Relaxed structures from a DFT study of a free-standing 0.56 nm diameter [100] nanowire of NiAl (Pm-3m); 6 atoms per repeat

They can include metastable forms, forms that only their symmetry keeps from distorting, and reference structures, such as a clean host or a free molecule. Many lattices were held, and may come from another functional.

A wire (3 Al and 3 Ni atoms), relaxed in PBEsol:
6
Lattice="2.8616 0 0 0 15.5 0 0 -7.75 13.4234" pbc="T F F"
Al 1.431 4.567 4.74
Ni 0 3.028 5.865
Ni 0 5.926 6.054
Al 1.431 1.904 7.404
Al 1.431 4.607 7.443
Ni 0 3.218 8.764

A wire (3 Al and 3 Ni atoms), relaxed in r2SCAN:
6
Lattice="2.8616 0 0 0 15.5 0 0 -7.75 13.4234" pbc="T F F"
Al 1.431 4.566 4.751
Ni 0 3.032 5.866
Ni 0 5.925 6.053
Al 1.431 1.914 7.402
Al 1.431 4.6 7.438
Ni 0 3.213 8.76

A wire (3 Al and 3 Ni atoms, net moment 1 μB), relaxed in r2SCAN:
6
Lattice="2.8616 0 0 0 15.5 0 0 -7.75 13.4234" pbc="T F F"
Al 1.431 4.559 4.727
Ni 0 3.091 5.922
Ni 0 5.914 6.047
Al 1.431 1.882 7.375
Al 1.431 4.616 7.46
Ni 0 3.189 8.74
